Relaxed structures: monolayer SnS2 on RhTe2

The learned potential PET-MAD placed the sheet on the contact. DFT then relaxed the sheet and the contact's outer planes.

The sheet on a slab of the contact (Rh28S32Sn16Te56), relaxed in r2SCAN+rVV10:
132
Lattice="-3.6552 12.662 0 -14.6208 0 0 0 0 28.5652" pbc="T T F"
Te -2.263 0.603 7.041
Te -12.967 1.507 7.041
Te -9.051 2.412 7.041
Te -5.135 3.316 7.041
Te -1.218 4.221 7.041
Te -11.923 5.125 7.041
Te -8.007 6.03 7.041
Te -4.09 6.934 7.041
Te -14.795 7.838 7.041
Te -10.879 8.743 7.041
Te -6.962 9.647 7.041
Te -3.046 10.552 7.041
Te -13.751 11.456 7.041
Te -9.834 12.361 7.041
Rh -8.442 0.301 8.454
Rh -4.526 1.206 8.454
Rh -0.609 2.11 8.454
Rh -11.314 3.015 8.454
Rh -7.397 3.919 8.454
Rh -3.481 4.824 8.454
Rh -14.186 5.728 8.454
Rh -10.269 6.633 8.454
Rh -6.353 7.537 8.454
Rh -2.437 8.441 8.454
Rh -13.141 9.346 8.454
Rh -9.225 10.25 8.454
Rh -5.309 11.155 8.454
Rh -16.013 12.059 8.454
Te 0 0 9.833
Te -10.704 0.904 9.833
Te -6.788 1.809 9.833
Te -2.872 2.713 9.833
Te -13.577 3.618 9.833
Te -9.66 4.522 9.833
Te -5.744 5.427 9.833
Te -1.828 6.331 9.833
Te -12.532 7.235 9.833
Te -8.616 8.14 9.833
Te -4.699 9.044 9.833
Te -15.404 9.949 9.833
Te -11.488 10.853 9.833
Te -7.572 11.758 9.833
Te -8.908 2.366 12.416
Te -13.584 11.424 12.439
Te -9.712 12.3 12.424
Te -2.096 0.505 12.488
Te -12.798 1.463 12.46
Te -4.983 3.188 12.474
Te -15.694 4.138 12.476
Te -11.767 5.082 12.471
Te -7.848 5.941 12.5
Te -3.954 6.848 12.487
Te -14.645 7.789 12.472
Te -10.704 8.703 12.504
Te -6.802 9.583 12.511
Te -17.491 10.494 12.481
Rh -8.228 0.246 13.82
Rh -11.071 2.932 13.838
Rh -13.98 5.628 13.845
Rh -12.937 9.284 13.843
Rh -15.772 11.985 13.847
Rh -4.322 1.016 13.858
Rh -14.998 1.984 13.862
Rh -7.18 3.766 13.854
Rh -3.288 4.678 13.852
Rh -10.047 6.54 13.876
Rh -6.141 7.424 13.893
Rh -16.859 8.334 13.862
Rh -8.998 10.212 13.88
Rh -5.063 11.033 13.901
Te -10.397 0.794 15.238
Te -2.598 2.518 15.199
Te -13.268 3.482 15.194
Te -9.351 4.388 15.236
Te -5.479 5.246 15.238
Te -16.194 6.164 15.198
Te -12.27 7.132 15.193
Te -8.345 8.041 15.238
Te -15.14 9.825 15.217
Te -11.229 10.77 15.225
Te -17.946 12.514 15.245
Te -6.492 1.636 15.259
Te -4.413 8.876 15.271
Te -7.243 11.599 15.29
S -8.351 0.23 18.513
S -4.689 0.265 18.525
S -6.529 3.417 18.545
S -10.164 9.694 18.542
S -6.508 9.72 18.525
S -12.021 0.234 18.558
S -1.051 0.268 18.569
S -10.225 3.386 18.59
S -2.855 3.445 18.618
S -8.364 6.529 18.568
S -4.662 6.564 18.576
S -13.796 9.692 18.579
S -2.83 9.721 18.56
S -13.863 3.414 18.665
S -12.012 6.519 18.653
S -15.619 6.557 18.662
Sn -8.354 2.335 20.008
Sn -4.703 2.355 20.032
Sn -6.521 5.508 20.03
Sn -8.339 8.665 20.006
Sn -4.684 8.678 20.011
Sn -17.487 11.836 20.019
Sn -13.822 11.832 20.004
Sn -10.172 11.838 19.979
Sn -6.526 11.843 19.994
Sn -12.012 2.328 20.089
Sn -1.052 2.348 20.113
Sn -10.175 5.49 20.095
Sn -2.864 5.522 20.113
Sn -15.641 8.677 20.082
Sn -11.985 8.665 20.076
Sn -13.828 5.504 20.181
S -13.833 1.255 21.538
S -10.155 1.259 21.497
S -6.528 1.277 21.468
S -2.896 1.275 21.511
S -8.338 4.425 21.51
S -4.722 4.45 21.525
S -10.148 7.626 21.526
S -6.521 7.624 21.481
S -2.876 7.646 21.536
S -15.642 10.8 21.499
S -11.979 10.806 21.482
S -8.347 10.793 21.454
S -4.699 10.787 21.471
S -11.986 4.424 21.592
S -15.681 4.45 21.608
S -13.813 7.649 21.584
